Relaxed surfaces of TlHo3As4O16 (P-4m2)

Miller indices refer to the conventional cell with roughly a = 7.0 Å, c = 6.3 Å. A slab's termination, or an adsorbate's site, needn't be the most stable one. Unless it was free, the lattice is the bulk crystal's, which may come from another functional.

A (100) slab (8 As, 6 Ho, 32 O and 2 Tl atoms), relaxed in r2SCAN+rVV10 with the first 20 atoms held:
48
Lattice="6.2608 0 0 0 7.0052 0 0 0 28.411" pbc="T T F"
Tl 0 0 12.448
As 3.13 0 12.448
O 4.219 1.287 12.448
O 0.441 2.242 12.448
As 1.569 3.503 12.448
Ho 4.697 3.503 12.448
O 0.441 4.763 12.448
O 4.219 5.718 12.448
O 2.041 0 13.736
O 2.665 3.503 13.727
O 5.82 0 14.69
O 5.158 3.503 14.675
Ho 1.564 0 15.951
As 4.692 0 15.951
O 3.596 1.278 15.951
O 1.103 2.227 15.951
As 0 3.503 15.951
Ho 3.13 3.503 15.951
O 1.103 4.778 15.951
O 3.596 5.727 15.951
O 5.864 0 7.686
O 5.078 3.503 7.677
O 1.149 2.249 8.844
O 1.149 4.756 8.844
As 4.699 0 8.869
O 3.545 1.255 8.866
As 6.25 3.503 8.855
O 3.545 5.75 8.866
Ho 1.494 0 9.006
Ho 3.198 3.503 9.009
O 5.764 0 10.226
O 5.227 3.503 10.233
O 2.03 0 11.164
O 2.679 3.503 11.174
O 5.823 0 17.213
O 5.145 3.503 17.223
O 2.164 0 18.136
O 2.605 3.503 18.164
Tl 0.084 0 19.436
Ho 4.642 3.503 19.387
As 3.138 0 19.529
As 1.59 3.503 19.544
O 4.284 1.263 19.577
O 0.396 2.271 19.553
O 0.396 4.734 19.553
O 4.284 5.742 19.577
O 1.952 0 20.724
O 2.754 3.503 20.725

A (110) slab (12 As, 9 Ho, 48 O and 3 Tl atoms), relaxed in r2SCAN+rVV10:
72
Lattice="6.2608 0 0 0 9.9069 0 0 0 30.2003" pbc="T T F"
As 2.043 7.007 7.958
O 4.22 2.62 8.219
O 3.992 1.323 8.253
O 3.345 5.686 8.7
O 0.57 6.536 8.756
O 2.834 8.17 8.97
O 1.074 1.025 9.189
Tl 6.115 3.269 9.207
O 5.242 9.065 9.355
O 1.982 3.537 9.455
Ho 4.947 6.985 9.65
Ho 3.113 0.213 10.063
As 2.822 4.793 10.137
As 0.04 0.17 10.182
O 4.293 4.291 10.812
O 5.147 1.183 10.916
O 2.195 5.962 11.137
O 1.106 9.237 11.169
O 2.69 1.735 11.723
O 0.432 3.509 11.714
O 5.721 6.791 11.701
O 3.653 8.495 11.689
As 1.554 2.63 12.604
Ho 4.696 2.709 12.592
Ho 1.576 7.542 12.591
As 4.688 7.66 12.738
O 0.425 1.745 13.51
O 2.661 3.57 13.482
O 3.593 6.75 13.615
O 5.86 8.493 13.595
O 4.221 1.103 14.186
O 5.145 4.223 14.207
O 1.086 6.013 14.178
O 2.07 9.173 14.161
Tl 0 0.223 15.1
As 3.13 0.182 15.1
As 0 5.119 15.1
Ho 3.13 5.096 15.1
O 2.04 1.103 16.014
O 1.115 4.223 15.993
O 5.175 6.013 16.022
O 4.191 9.173 16.039
O 2.667 6.75 16.585
O 0.401 8.493 16.606
O 5.836 1.745 16.69
O 3.6 3.57 16.718
As 1.573 7.66 17.463
As 4.707 2.63 17.596
Ho 1.565 2.709 17.608
Ho 4.684 7.542 17.609
O 3.571 1.735 18.477
O 5.829 3.509 18.487
O 0.539 6.791 18.5
O 2.608 8.495 18.511
O 5.155 9.237 19.031
O 4.066 5.962 19.064
O 1.114 1.183 19.285
O 1.968 4.291 19.388
As 6.221 0.17 20.018
Ho 3.148 0.213 20.137
As 3.439 4.793 20.063
Ho 1.314 6.985 20.55
O 4.279 3.537 20.745
O 1.019 9.065 20.845
O 5.187 1.025 21.011
Tl 0.146 3.269 20.993
O 3.427 8.17 21.23
O 5.69 6.536 21.444
O 2.916 5.686 21.501
O 2.269 1.323 21.947
O 2.041 2.62 21.981
As 4.218 7.007 22.243

A (101) slab (12 As, 9 Ho, 48 O and 3 Tl atoms), relaxed in r2SCAN+rVV10 with the first 24 atoms held:
72
Lattice="7.0052 0 0 0 9.3953 0 0 0 28.1785" pbc="T T F"
Tl 0 4.172 12.338
Ho 3.503 8.87 12.338
O 2.242 4.466 12.667
O 4.763 4.466 12.667
O 1.278 9.18 12.685
O 5.727 9.18 12.685
O 3.503 1.777 13
O 0 6.492 13.002
As 0 0.515 13.502
O 0 2.207 13.503
As 3.503 5.218 13.508
O 3.503 6.901 13.473
As 3.503 1.561 14.672
O 0 4.573 14.718
As 0 6.258 14.672
O 3.503 9.27 14.7
O 0 0.327 15.184
O 3.503 4.995 15.177
O 2.227 2.295 15.494
O 4.778 2.295 15.494
O 1.287 6.984 15.484
O 5.718 6.984 15.484
Ho 0 2.603 15.838
Ho 3.503 7.302 15.84
O 2.183 0.356 7.8
O 4.822 0.356 7.8
O 1.36 5.146 7.877
O 5.646 5.146 7.877
Tl 0 0.111 8.008
Ho 3.503 4.783 7.973
O 0 2.333 8.39
O 3.503 6.997 8.402
As 0 5.728 8.648
As 3.503 0.98 8.656
O 3.503 2.703 8.667
O 0 7.466 8.748
As 3.503 6.812 10.047
As 0 2.143 10.057
O 3.503 5.089 10.133
O 0 0.455 10.252
O 0 5.545 10.349
O 3.503 0.776 10.356
O 1.293 2.865 10.86
O 5.712 2.865 10.86
O 2.222 7.506 10.893
O 4.783 7.506 10.893
Ho 3.503 3.073 11.173
Ho 0 7.778 11.17
Ho 3.503 3.704 16.996
Tl 0 8.422 17.005
O 1.283 3.966 17.291
O 5.722 3.966 17.291
O 2.235 8.638 17.293
O 4.77 8.638 17.293
O 0 1.267 17.806
O 3.503 5.982 17.773
O 3.503 1.675 18.034
O 0 6.393 18.047
As 0 4.667 18.125
As 3.503 9.354 18.155
As 0 1.084 19.519
O 3.503 4.055 19.458
As 3.503 5.777 19.47
O 0 8.773 19.607
O 0 4.482 19.771
O 3.503 9.184 19.802
Ho 3.503 2.022 20.19
Ho 0 6.702 20.2
O 1.362 1.704 20.263
O 5.643 1.704 20.263
O 2.144 6.356 20.251
O 4.861 6.356 20.251

A (100) slab (12 As, 9 Ho, 48 O and 3 Tl atoms), relaxed in r2SCAN+rVV10 with the first 28 atoms held:
72
Lattice="6.2608 0 0 0 7.0052 0 0 0 35.4163" pbc="T T F"
O 2.041 0 13.736
O 2.665 3.503 13.727
O 5.82 0 14.69
O 5.158 3.503 14.675
Ho 1.564 0 15.951
As 4.692 0 15.951
O 3.596 1.278 15.951
O 1.103 2.227 15.951
As 0 3.503 15.951
Ho 3.13 3.503 15.951
O 1.103 4.778 15.951
O 3.596 5.727 15.951
O 5.82 0 17.212
O 5.158 3.503 17.227
O 2.041 0 18.166
O 2.665 3.503 18.175
Tl 0 0 19.454
As 3.13 0 19.454
O 4.219 1.287 19.454
O 0.441 2.242 19.454
As 1.569 3.503 19.454
Ho 4.697 3.503 19.454
O 0.441 4.763 19.454
O 4.219 5.718 19.454
O 2.041 0 20.741
O 2.665 3.503 20.732
O 5.82 0 21.696
O 5.158 3.503 21.68
O 5.861 0 7.684
O 5.075 3.503 7.674
O 1.149 2.249 8.838
As 6.25 3.503 8.848
O 1.149 4.756 8.838
As 4.694 0 8.865
O 3.542 1.255 8.863
O 3.542 5.75 8.863
Ho 1.492 0 9.007
Ho 3.195 3.503 9.011
O 5.758 0 10.224
O 5.232 3.503 10.231
O 2.02 0 11.163
O 2.682 3.503 11.174
As 3.121 0 12.447
Tl 6.236 0 12.444
O 4.202 1.292 12.448
Ho 4.716 3.503 12.442
O 4.202 5.713 12.448
O 0.453 2.239 12.453
As 1.574 3.503 12.451
O 0.453 4.766 12.453
O 3.605 1.284 22.939
O 3.605 5.722 22.939
Ho 1.578 0 22.962
As 4.695 0 22.955
O 1.09 2.224 22.958
Ho 3.112 3.503 22.957
As 6.255 3.503 22.954
O 1.09 4.781 22.958
O 5.822 0 24.221
O 5.138 3.503 24.228
O 2.174 0 25.14
O 2.6 3.503 25.17
Tl 0.082 0 26.441
Ho 4.641 3.503 26.39
As 3.139 0 26.538
O 4.284 1.263 26.588
O 0.394 2.27 26.56
As 1.588 3.503 26.552
O 0.394 4.735 26.56
O 4.284 5.742 26.588
O 1.948 0 27.729
O 2.752 3.503 27.732
